Relaxed crystal structures

ZnSi3P2 (I-4m2), relaxed in r2SCAN:
{"group": "I-4m2", "cell": {"a": 3.776, "c": 16.312}, "sites": [["Zn", "2a", 0, 0, 0], ["P", "4f", 0, 0.5, 0.0849], ["Si", "4e", 0, 0, 0.3342], ["Si", "2d", 0, 0.5, 0.75]]}
